Crystal record: Ag3Cd2PO6 (C2/m)

This crystal was derived from Ag3Cd2BiO6 (C2/m; itself a constructed crystal) by replacing Bi by P.

How was it computed?
We optimised the atoms and lattice with plane-wave r2SCAN in our DFT code, keeping the symmetry. For comparison we relaxed it with the hybrid HSE06 (our DFT code), PBEsol (our DFT code) and the machine-learned potential MACE-MPA-0.

Computing times, on virtual CPUs of a shared AMD EPYC server
Method | k-points | One run
r2SCAN (our DFT code) | 7×7×6 | 2.3 min on 1 CPU
PBEsol (our DFT code) | 7×7×6 | 85 s on 1 CPU
r2SCAN (our DFT code, second run) | 7×7×6 | 73 s on 1 CPU
r2SCAN-L (VASP) | 7×7×6 | not given
HSE06 (our DFT code) | 7×7×6 | 77 s on 8 CPUs
MACE-MPA-0 | n/a | under 1 s on 1 CPU
One run is the wall time to compute the 12-atom cell from scratch, at fixed geometry with those k-points, plus any analysis of its bands, orbitals and charges, which differs between methods.

The formation energy's elemental references include orthorhombic P.

What does the calculation predict?
Property | r2SCAN | HSE06 | PBEsol | MACE-MPA-0
Band gap (eV) | 0.67 | 1.63 | 0.33 | n/a
Formation energy (eV/atom) | −1.083 | −0.957 | −0.977 | −1.059
Volume per atom (Å³) | 13.35 | 13.40 | 13.20 | 14.02
Bulk modulus (GPa) | 129 | n/a | 127 | 113
Harmonic-mean electron mass (m_e) | 0.335 | 0.350 | 0.330 | n/a
Shear modulus (GPa) | 33 | n/a | 32 | 34

In r2SCAN the gap is nearly direct; the valence edge is mainly O p and Ag d.

What is known of its stability?
At 0 K, PBEsol finds no imaginary vibration at the zone centre.

Where are the atoms?
The crystal is monoclinic (C2/m). Its primitive cell in extended XYZ format, in Å:
12
Lattice="2.7537 -4.7914 -0.0225 2.7537 4.7914 -0.0225 -1.9679 0 6.0884" pbc="T T T"
O 0.325 0 2.062
O 3.214 0 3.982
O 2.477 -1.258 2.044
O 1.063 1.258 3.999
O 1.063 -1.258 3.999
O 2.477 1.258 2.044
Ag 0 0 0
Ag 2.754 -1.391 -0.023
Ag 2.754 1.391 -0.023
Cd 1.77 -3.193 3.022
Cd 1.77 3.193 3.022
P 1.77 0 3.022

Cd has 6 O at 2.28 to 2.29 Å; P has 6 O at 1.73 to 1.74 Å.